Relaxed structures: P2/c GdTaO4(010) on I41/a SrWO4(112)

2 cells of GdTaO4(010) on 1 of SrWO4(112), with [101] along [11-1]; the film is strained by +2.1% and −2.9% in the plane and +0.6% along its normal. The learned potential PET-MAD placed the film on the substrate, for up to three pairs of terminations. DFT then relaxed up to 6 Å on each side of the interface, with the rest of the substrate held and the rest of the film rigid, and the same atoms of each slab alone.

The interface (16 Gd, 112 O, 12 Sr, 16 Ta and 12 W atoms), relaxed in r2SCAN+rVV10:
168
Lattice="7.0481 0 0 0 7.6455 0 0 0 56" pbc="T T F"
O 0.412 5.952 7.524
O 4.269 6.237 8.399
O 2.086 0.454 8.611
O 4.717 1.527 8.836
W 3.707 0.066 9.196
W 0.207 5.671 9.204
Sr 0.127 1.768 9.319
Sr 3.834 3.918 9.277
O 6.275 4.153 9.349
O 1.817 5.256 9.899
O 6.576 7.141 10.025
O 2.302 2.357 10.675
O 3.682 7.384 10.972
O 6.411 2.35 11.616
O 4.212 4.211 11.742
O 6.829 5.242 12.19
W 2.287 1.934 12.411
W 5.805 3.809 12.443
Sr 2.279 5.761 12.4
Sr 5.789 7.618 12.423
O 1.265 0.487 12.633
O 3.897 1.601 13.108
O 1.638 3.361 13.266
O 4.396 6.084 13.894
O 5.758 3.473 14.19
O 1.468 6.196 14.817
O 6.26 0.35 14.966
O 1.848 1.449 15.406
W 0.828 0 15.648
Sr 4.352 1.911 15.648
Sr 0.828 3.823 15.648
W 4.352 5.734 15.648
O 3.332 4.285 15.89
O 5.968 5.384 16.329
O 3.711 7.183 16.478
O 6.47 2.261 17.106
O 0.783 7.295 17.401
O 3.542 2.373 18.029
O 1.285 4.173 18.178
O 3.922 5.272 18.617
Sr 2.901 0 18.859
W 6.425 1.911 18.859
W 2.901 3.823 18.859
Sr 6.425 5.734 18.859
O 5.405 0.462 19.101
O 0.994 1.561 19.541
O 5.785 3.361 19.689
O 1.495 6.084 20.317
O 2.857 3.473 20.613
O 5.616 6.175 21.239
O 3.354 0.327 21.398
O 6 1.425 21.816
Sr 1.462 1.899 22.101
Sr 5.003 3.793 22.123
W 1.47 5.735 22.063
W 4.979 7.626 22.062
O 0.461 4.3 22.387
O 3.079 5.369 22.75
O 0.815 7.15 22.916
O 3.57 2.255 23.574
O 4.948 7.271 23.806
O 0.503 2.393 24.428
O 5.555 4.361 24.677
Sr 3.506 5.724 25.206
Sr 6.956 0.066 25.279
O 2.403 0.371 25.277
W 3.33 1.893 25.317
W 0.075 3.871 25.36
O 1.006 5.438 25.459
O 2.53 3.411 25.838
O 5.016 1.637 25.944
O 6.865 3.52 27.079
O 6.022 6.058 27.386
O 0.261 0.98 27.553
O 3.022 1.575 27.592
O 3.28 5.649 27.622
Gd 1.103 5.449 28.193
Gd 5.223 1.697 28.256
Ta 1.563 1.565 28.741
Ta 4.788 5.611 28.713
O 1.444 3.503 29.33
O 4.948 3.699 29.277
O 1.531 7.37 29.498
O 4.887 7.43 29.478
O 6.619 5.404 30.037
O 6.83 1.791 30.095
O 3.02 1.558 30.264
O 3.408 5.612 30.307
Ta 6.721 3.604 30.816
Ta 3.186 7.404 30.98
Gd 3.182 3.585 31.231
Gd 6.713 7.412 31.253
O 5.327 3.242 31.993
O 1.046 3.958 32.014
O 4.615 0.132 32.13
O 1.765 7.065 32.144
O 0.012 1.315 33.027
O 2.836 2.044 33.023
O 3.536 5.138 33.027
O 6.36 5.866 33.023
Gd 4.949 1.682 33.854
Gd 1.425 5.505 33.854
Ta 1.425 1.681 34.208
Ta 4.949 5.504 34.208
O 1.38 3.491 34.966
O 4.989 3.694 34.969
O 4.904 7.314 34.966
O 1.465 7.516 34.969
O 3.141 1.579 35.636
O 6.754 1.784 35.637
O 6.665 5.401 35.636
O 3.23 5.607 35.637
Ta 6.709 3.593 36.398
Ta 3.185 7.415 36.398
Gd 3.185 3.593 36.75
Gd 6.709 7.416 36.75
O 4.598 0.135 37.578
O 5.297 3.226 37.579
O 1.074 3.958 37.578
O 1.773 7.048 37.579
O 0.012 1.315 38.52
O 2.836 2.044 38.516
O 3.536 5.138 38.52
O 6.36 5.866 38.516
Gd 4.949 1.682 39.347
Gd 1.425 5.505 39.347
Ta 1.425 1.681 39.7
Ta 4.949 5.504 39.7
O 1.38 3.491 40.459
O 4.989 3.694 40.462
O 4.904 7.314 40.459
O 1.465 7.516 40.462
O 3.141 1.579 41.129
O 6.754 1.784 41.13
O 6.665 5.401 41.129
O 3.23 5.607 41.13
Ta 6.709 3.593 41.891
Ta 3.185 7.415 41.891
Gd 3.185 3.593 42.242
Gd 6.709 7.416 42.242
O 4.598 0.135 43.071
O 5.297 3.226 43.072
O 1.074 3.958 43.071
O 1.773 7.048 43.072
O 0 1.34 43.978
O 2.847 2.021 43.98
O 3.524 5.163 43.978
O 6.371 5.843 43.98
Gd 4.949 1.681 44.815
Gd 1.425 5.504 44.815
Ta 1.422 1.681 45.133
Ta 4.946 5.504 45.133
O 1.369 3.477 45.864
O 4.993 3.708 45.866
O 4.893 7.3 45.864
O 1.469 7.531 45.866
O 3.183 1.592 46.661
O 6.7 1.768 46.655
O 6.707 5.415 46.661
O 3.176 5.591 46.655
Ta 6.703 3.591 47.421
Ta 3.179 7.414 47.421
Gd 3.181 3.592 47.588
Gd 6.705 7.415 47.588
O 1.139 3.612 48.513
O 5.22 3.568 48.515
O 1.696 7.39 48.515
O 4.663 7.434 48.513

The strained slab of P2/c GdTaO4(010) alone (16 Gd, 64 O and 16 Ta atoms), relaxed in r2SCAN+rVV10:
96
Lattice="7.0481 0 0 0 7.6455 0 0 0 34.56" pbc="T T F"
O 6.993 1.639 6.752
O 2.862 1.688 6.752
O 3.469 5.462 6.752
O 6.386 5.511 6.752
Gd 4.927 1.664 7.65
Gd 1.403 5.487 7.65
Ta 1.403 1.664 7.87
Ta 4.928 5.486 7.87
O 1.407 3.489 8.632
O 4.924 3.661 8.632
O 4.931 7.312 8.632
O 1.4 7.484 8.632
O 3.114 1.544 9.41
O 6.743 1.784 9.411
O 6.638 5.367 9.41
O 3.219 5.607 9.411
Ta 6.69 3.575 10.149
Ta 3.166 7.398 10.149
Gd 3.166 3.575 10.477
Gd 6.69 7.398 10.477
O 4.576 0.081 11.318
O 5.281 3.246 11.318
O 1.052 3.904 11.318
O 1.757 7.068 11.318
O 7.04 1.298 12.258
O 2.816 2.026 12.255
O 3.516 5.12 12.258
O 6.34 5.849 12.255
Gd 4.929 1.665 13.086
Gd 1.405 5.488 13.086
Ta 1.405 1.663 13.439
Ta 4.929 5.486 13.439
O 1.361 3.474 14.198
O 4.969 3.676 14.201
O 4.885 7.296 14.198
O 1.445 7.499 14.201
O 3.121 1.561 14.867
O 6.735 1.767 14.869
O 6.646 5.384 14.867
O 3.21 5.589 14.869
Ta 6.689 3.575 15.63
Ta 3.165 7.398 15.63
Gd 3.165 3.576 15.981
Gd 6.689 7.399 15.981
O 4.579 0.118 16.81
O 5.277 3.208 16.811
O 1.054 3.94 16.81
O 1.753 7.031 16.811
O 2.816 2.026 17.748
O 6.34 5.849 17.748
O 7.04 1.298 17.751
O 3.516 5.12 17.751
Gd 4.929 1.665 18.579
Gd 1.405 5.488 18.579
Ta 1.405 1.663 18.932
Ta 4.929 5.486 18.932
O 1.361 3.474 19.691
O 4.969 3.676 19.694
O 4.885 7.296 19.691
O 1.445 7.499 19.694
O 3.121 1.561 20.36
O 6.735 1.767 20.361
O 6.646 5.384 20.36
O 3.21 5.589 20.361
Ta 6.689 3.575 21.122
Ta 3.165 7.398 21.122
Gd 3.165 3.576 21.474
Gd 6.689 7.399 21.474
O 4.579 0.118 22.303
O 5.277 3.208 22.303
O 1.054 3.94 22.303
O 1.753 7.031 22.303
O 7.028 1.323 23.21
O 2.827 2.003 23.212
O 3.504 5.146 23.21
O 6.351 5.826 23.212
Gd 4.929 1.664 24.046
Gd 1.405 5.487 24.046
Ta 1.403 1.663 24.364
Ta 4.926 5.486 24.364
O 1.349 3.459 25.095
O 4.973 3.69 25.098
O 4.873 7.282 25.095
O 1.449 7.513 25.098
O 3.164 1.575 25.892
O 6.681 1.751 25.886
O 6.688 5.398 25.892
O 3.157 5.574 25.886
Ta 6.684 3.574 26.653
Ta 3.159 7.396 26.653
Gd 3.161 3.575 26.819
Gd 6.685 7.398 26.819
O 1.119 3.594 27.744
O 5.201 3.55 27.746
O 1.677 7.373 27.746
O 4.643 7.417 27.744
